Relaxed structures: Y2IrRh3Ge4

In Y2IrRh3Ge4, one Ge atom in 12 (next to 1 Ge and 4 Rh) was replaced by Si or Pb. All runs used one cell of 30 atoms, in which the atoms and the lattice relaxed.

Y2IrRh3Ge4 (C222), relaxed in r2SCAN+rVV10:
{"group": "C222", "cell": {"a": 5.798, "b": 5.8, "c": 10.267}, "sites": [["Ge", "4k", 0.25, 0.25, 0.1276], ["Ge", "4k", 0.25, 0.25, 0.3707], ["Ir", "2d", 0, 0, 0.5], ["Rh", "2a", 0, 0, 0], ["Rh", "2b", 0, 0.5, 0], ["Rh", "2c", 0, 0.5, 0.5], ["Y", "4k", 0.25, 0.25, 0.748]]}

Y2IrRh3Ge4 (C222), relaxed in HSE06:
{"group": "C222", "cell": {"a": 5.8, "b": 5.802, "c": 10.285}, "sites": [["Ge", "4k", 0.25, 0.25, 0.1266], ["Ge", "4k", 0.25, 0.25, 0.3716], ["Ir", "2d", 0, 0, 0.5], ["Rh", "2a", 0, 0, 0], ["Rh", "2b", 0, 0.5, 0], ["Rh", "2c", 0, 0.5, 0.5], ["Y", "4k", 0.25, 0.25, 0.7478]]}

Y2IrRh3Ge4 (C222), relaxed in HSE12s:
{"group": "C222", "cell": {"a": 5.791, "b": 5.794, "c": 10.252}, "sites": [["Ge", "4k", 0.25, 0.25, 0.1262], ["Ge", "4k", 0.25, 0.25, 0.3719], ["Ir", "2d", 0, 0, 0.5], ["Rh", "2a", 0, 0, 0], ["Rh", "2b", 0, 0.5, 0], ["Rh", "2c", 0, 0.5, 0.5], ["Y", "4k", 0.25, 0.25, 0.7481]]}

Si substituting for Ge (next to 1 Ge and 4 Rh) in Y2IrRh3Ge4 (C222), 1 in 12, relaxed in r2SCAN:
30
Lattice="4.1104 4.1101 0 8.2187 -4.108 0 0 0 -10.266" pbc="T T T"
Rh 4.11 0.001 -10.262
Rh 6.165 2.056 -10.26
Ge 2.046 0.01 -8.964
Ge 6.173 -0.008 -8.964
Ge 10.274 0.002 -8.969
Y 4.111 -2.055 -7.671
Y 8.219 -2.053 -7.689
Y 4.108 2.057 -7.671
Ge 2.045 0.011 -6.457
Ge 6.175 -0.01 -6.457
Ge 10.274 0.002 -6.456
Ir 8.215 -4.095 -5.116
Rh 6.176 -2.057 -5.115
Rh 10.262 -2.049 -5.115
Ir 4.11 0.001 -5.145
Ir 8.223 -0.012 -5.116
Rh 6.165 2.056 -5.145
Ge 4.106 -2.052 -3.818
Ge 4.113 2.053 -3.818
Ge 8.219 -2.053 -3.734
Y 2.044 0.011 -2.585
Y 6.175 -0.009 -2.585
Y 10.274 0.002 -2.572
Ge 4.102 -2.048 -1.315
Ge 4.117 2.05 -1.315
Si 8.219 -2.053 -1.239
Rh 8.216 -4.087 -0.042
Rh 6.185 -2.057 -0.043
Rh 10.253 -2.05 -0.043
Rh 8.222 -0.02 -0.042

Si substituting for Ge (next to 1 Ge and 4 Rh) in Y2IrRh3Ge4 (C222), 1 in 12, relaxed in PBEsol:
30
Lattice="4.0797 4.0794 0 8.1589 -4.0788 0 0 0 -10.2348" pbc="T T T"
Rh 4.08 0 -10.229
Rh 6.119 2.04 -10.227
Ge 2.03 0.01 -8.93
Ge 6.129 -0.01 -8.93
Ge 10.199 0 -8.935
Y 8.159 -2.039 -7.667
Y 4.078 2.041 -7.649
Y 8.161 2.039 -7.649
Ge 2.029 0.011 -6.447
Ge 6.13 -0.011 -6.447
Ge 10.199 0 -6.447
Ir 8.155 -4.065 -5.1
Rh 6.132 -2.043 -5.1
Rh 10.186 -2.035 -5.1
Ir 4.08 0 -5.131
Ir 8.163 -0.014 -5.1
Rh 6.119 2.04 -5.131
Ge 4.076 -2.037 -3.797
Ge 4.083 2.037 -3.797
Ge 8.159 -2.039 -3.712
Y 2.029 0.01 -2.577
Y 6.13 -0.01 -2.577
Y 10.199 0 -2.564
Ge 4.072 -2.033 -1.318
Ge 4.087 2.033 -1.318
Si 8.159 -2.039 -1.243
Rh 8.156 -4.06 -0.041
Rh 6.138 -2.042 -0.042
Rh 10.18 -2.036 -0.042
Rh 8.162 -0.018 -0.041

Si substituting for Ge (next to 1 Ge and 4 Rh) in Y2IrRh3Ge4 (C222), 1 in 12, relaxed in r2SCAN+rVV10:
30
Lattice="4.0962 4.0958 0 8.1911 -4.0945 0 0 0 -10.2361" pbc="T T T"
Rh 4.096 0 -10.231
Rh 6.144 2.048 -10.229
Ge 2.039 0.01 -8.934
Ge 6.152 -0.009 -8.934
Ge 10.239 0.001 -8.939
Y 8.191 -2.047 -7.667
Y 4.097 -2.049 -7.65
Y 4.094 2.05 -7.65
Ge 2.038 0.011 -6.442
Ge 6.154 -0.01 -6.442
Ge 10.239 0.001 -6.441
Ir 8.188 -4.081 -5.101
Rh 6.155 -2.051 -5.1
Rh 10.227 -2.043 -5.1
Ir 4.096 0 -5.13
Ir 8.195 -0.012 -5.101
Rh 6.144 2.048 -5.131
Ge 4.092 -2.045 -3.803
Ge 4.099 2.046 -3.803
Ge 8.191 -2.047 -3.72
Y 2.038 0.01 -2.578
Y 6.154 -0.009 -2.578
Y 10.239 0.001 -2.565
Ge 4.088 -2.041 -1.315
Ge 4.103 2.042 -1.315
Si 8.191 -2.047 -1.239
Rh 8.188 -4.075 -0.041
Rh 6.163 -2.05 -0.042
Rh 10.22 -2.043 -0.042
Rh 8.194 -0.019 -0.041

Si substituting for Ge (next to 1 Ge and 4 Rh) in Y2IrRh3Ge4 (C222), 1 in 12, relaxed in HSE06:
30
Lattice="4.0964 4.0959 0 8.1909 -4.094 0 0 0 -10.2561" pbc="T T T"
Rh 4.096 0.001 -10.251
Rh 6.144 2.049 -10.249
Ge 2.039 0.011 -8.963
Ge 6.153 -0.009 -8.963
Ge 10.239 0.002 -8.968
Y 4.097 -2.048 -7.662
Y 8.191 -2.046 -7.677
Y 4.094 2.05 -7.662
Ge 2.037 0.012 -6.445
Ge 6.154 -0.011 -6.445
Ge 10.239 0.002 -6.443
Ir 8.188 -4.082 -5.111
Rh 6.154 -2.05 -5.11
Rh 10.229 -2.042 -5.11
Ir 4.096 0.001 -5.141
Ir 8.195 -0.011 -5.111
Rh 6.144 2.049 -5.142
Ge 4.091 -2.044 -3.818
Ge 4.1 2.045 -3.818
Ge 8.191 -2.046 -3.739
Y 2.037 0.011 -2.585
Y 6.155 -0.01 -2.585
Y 10.239 0.002 -2.571
Ge 4.088 -2.041 -1.308
Ge 4.104 2.042 -1.308
Si 8.191 -2.046 -1.231
Rh 8.188 -4.073 -0.041
Rh 6.164 -2.05 -0.043
Rh 10.218 -2.043 -0.043
Rh 8.195 -0.02 -0.041

Si substituting for Ge (next to 1 Ge and 4 Rh) in Y2IrRh3Ge4 (C222), 1 in 12, relaxed in HSE12s:
30
Lattice="4.0904 4.0899 0 8.1786 -4.0878 0 0 0 -10.224" pbc="T T T"
Rh 4.09 0.001 -10.22
Rh 6.135 2.046 -10.219
Ge 2.036 0.01 -8.938
Ge 6.143 -0.009 -8.938
Ge 10.224 0.002 -8.942
Y 8.179 -2.043 -7.654
Y 4.091 -2.045 -7.641
Y 4.089 2.047 -7.641
Ge 2.035 0.011 -6.422
Ge 6.144 -0.01 -6.422
Ge 10.224 0.002 -6.42
Ir 8.176 -4.076 -5.096
Rh 6.144 -2.047 -5.095
Rh 10.214 -2.039 -5.095
Ir 4.09 0.001 -5.124
Ir 8.182 -0.01 -5.096
Rh 6.135 2.046 -5.124
Ge 4.085 -2.041 -3.809
Ge 4.094 2.043 -3.809
Ge 8.179 -2.043 -3.731
Y 2.034 0.011 -2.574
Y 6.146 -0.01 -2.574
Y 10.224 0.002 -2.561
Ge 4.082 -2.039 -1.3
Ge 4.097 2.04 -1.3
Si 8.179 -2.043 -1.222
Rh 8.176 -4.066 -0.041
Rh 6.156 -2.047 -0.043
Rh 10.202 -2.04 -0.043
Rh 8.182 -0.02 -0.041

Pb substituting for Ge (next to 1 Ge and 4 Rh) in Y2IrRh3Ge4 (C222), 1 in 12, relaxed in r2SCAN:
30
Lattice="4.1326 4.1331 0 8.2675 -4.1354 0 0 0 -10.4433" pbc="T T T"
Rh 6.135 -2.052 -10.294
Rh 8.252 0.065 -10.297
Rh 2.131 2.051 -10.294
Rh 4.147 4.067 -10.297
Ge 2.111 -0.047 -9.098
Ge 6.156 0.045 -9.098
Ge 10.333 -0.002 -9.067
Y 4.125 -2.063 -7.806
Y 8.267 -2.068 -7.8
Y 4.142 2.061 -7.806
Ge 2.1 -0.034 -6.572
Ge 6.167 0.033 -6.572
Ge 10.333 -0.002 -6.569
Rh 6.17 -2.054 -5.281
Ir 8.254 0.03 -5.282
Rh 2.096 2.052 -5.281
Ir 4.146 4.101 -5.282
Ir 4.133 -0.001 -5.186
Rh 6.2 2.066 -5.188
Ge 8.267 -2.068 -4.076
Ge 4.118 2.081 -3.867
Ge 8.281 2.051 -3.867
Y 10.333 -0.002 -2.774
Y 2.124 -0.056 -2.665
Y 6.143 0.055 -2.665
Pb 8.267 -2.068 -1.413
Ge 8.296 2.038 -1.308
Ge 4.103 2.094 -1.308
Rh 4.133 -0.001 -0.037
Rh 6.2 2.066 -0.04

Pb substituting for Ge (next to 1 Ge and 4 Rh) in Y2IrRh3Ge4 (C222), 1 in 12, relaxed in PBEsol:
30
Lattice="4.1014 4.1016 0 8.2071 -4.1059 0 0 0 -10.4071" pbc="T T T"
Rh 6.095 -2.037 -10.259
Rh 8.19 0.058 -10.262
Rh 2.11 2.035 -10.259
Rh 4.117 4.041 -10.262
Ge 2.1 -0.051 -9.06
Ge 6.106 0.048 -9.06
Ge 10.257 -0.004 -9.029
Y 8.206 -2.054 -7.771
Y 4.095 -2.048 -7.779
Y 4.11 2.045 -7.779
Ge 2.087 -0.036 -6.56
Ge 6.118 0.033 -6.56
Ge 10.257 -0.004 -6.555
Rh 6.124 -2.039 -5.263
Ir 8.191 0.031 -5.265
Rh 2.082 2.036 -5.263
Ir 4.116 4.068 -5.265
Ir 4.103 -0.001 -5.164
Rh 6.154 2.049 -5.167
Ge 8.206 -2.054 -4.054
Ge 8.221 2.033 -3.842
Ge 4.086 2.066 -3.842
Y 10.257 -0.004 -2.761
Y 2.108 -0.056 -2.654
Y 6.097 0.053 -2.654
Pb 8.206 -2.054 -1.42
Ge 8.239 2.016 -1.31
Ge 4.068 2.083 -1.31
Rh 4.103 -0.001 -0.043
Rh 6.154 2.049 -0.045

Pb substituting for Ge (next to 1 Ge and 4 Rh) in Y2IrRh3Ge4 (C222), 1 in 12, relaxed in r2SCAN+rVV10:
30
Lattice="4.1177 4.1184 0 8.2379 -4.1208 0 0 0 -10.4096" pbc="T T T"
Rh 6.115 -2.045 -10.262
Rh 8.223 0.063 -10.266
Rh 2.122 2.044 -10.262
Rh 4.132 4.054 -10.266
Ge 2.103 -0.047 -9.065
Ge 6.134 0.046 -9.065
Ge 10.296 -0.002 -9.034
Y 4.11 -2.055 -7.781
Y 8.237 -2.061 -7.775
Y 4.127 2.054 -7.781
Ge 2.092 -0.035 -6.555
Ge 6.145 0.033 -6.555
Ge 10.296 -0.002 -6.551
Rh 6.148 -2.046 -5.265
Ir 8.224 0.03 -5.264
Rh 2.089 2.045 -5.265
Ir 4.131 4.086 -5.264
Ir 4.119 -0.001 -5.169
Rh 6.177 2.058 -5.17
Ge 8.237 -2.061 -4.059
Ge 8.252 2.043 -3.851
Ge 4.103 2.073 -3.851
Y 10.296 -0.002 -2.76
Y 2.114 -0.054 -2.654
Y 6.123 0.052 -2.654
Pb 8.237 -2.061 -1.413
Ge 8.268 2.03 -1.309
Ge 4.087 2.087 -1.309
Rh 4.119 -0.001 -0.037
Rh 6.177 2.058 -0.041

Pb substituting for Ge (next to 1 Ge and 4 Rh) in Y2IrRh3Ge4 (C222), 1 in 12, relaxed in HSE06:
30
Lattice="4.1202 4.1212 0 8.2424 -4.1232 0 0 0 -10.4197" pbc="T T T"
Rh 6.121 -2.047 -10.276
Rh 8.229 0.061 -10.279
Rh 2.121 2.046 -10.276
Rh 4.133 4.059 -10.279
Ge 2.103 -0.046 -9.086
Ge 6.139 0.045 -9.086
Ge 10.302 -0.002 -9.055
Y 4.112 -2.056 -7.789
Y 8.242 -2.062 -7.783
Y 4.13 2.055 -7.789
Ge 2.093 -0.035 -6.552
Ge 6.149 0.033 -6.552
Ge 10.302 -0.002 -6.55
Rh 6.154 -2.048 -5.268
Ir 8.23 0.028 -5.267
Rh 2.088 2.047 -5.268
Ir 4.132 4.091 -5.267
Ir 4.121 -0.001 -5.175
Rh 6.181 2.06 -5.176
Ge 8.242 -2.062 -4.065
Ge 8.257 2.045 -3.865
Ge 4.105 2.074 -3.865
Y 10.302 -0.002 -2.765
Y 2.116 -0.055 -2.657
Y 6.125 0.053 -2.657
Pb 8.242 -2.062 -1.408
Ge 8.272 2.032 -1.295
Ge 4.09 2.088 -1.295
Rh 4.121 -0.001 -0.033
Rh 6.181 2.06 -0.037

Pb substituting for Ge (next to 1 Ge and 4 Rh) in Y2IrRh3Ge4 (C222), 1 in 12, relaxed in HSE12s:
30
Lattice="4.1147 4.1157 0 8.2311 -4.1175 0 0 0 -10.3862" pbc="T T T"
Rh 6.111 -2.045 -10.244
Rh 8.218 0.062 -10.248
Rh 2.119 2.043 -10.244
Rh 4.127 4.053 -10.248
Ge 2.098 -0.044 -9.06
Ge 6.133 0.043 -9.06
Ge 10.288 -0.002 -9.03
Y 4.107 -2.054 -7.767
Y 8.231 -2.059 -7.762
Y 4.124 2.053 -7.767
Ge 2.088 -0.033 -6.528
Ge 6.142 0.032 -6.528
Ge 10.288 -0.002 -6.525
Rh 6.146 -2.046 -5.249
Ir 4.115 -0.001 -5.162
Ir 8.219 0.028 -5.248
Rh 2.084 2.045 -5.249
Rh 6.173 2.057 -5.163
Ir 4.126 4.086 -5.248
Ge 8.231 -2.059 -4.054
Ge 8.244 2.044 -3.857
Ge 4.101 2.07 -3.857
Y 10.288 -0.002 -2.753
Y 2.113 -0.055 -2.645
Y 6.117 0.054 -2.645
Pb 8.231 -2.059 -1.401
Ge 8.259 2.032 -1.287
Ge 4.086 2.083 -1.287
Rh 4.115 -0.001 -0.028
Rh 6.173 2.057 -0.032
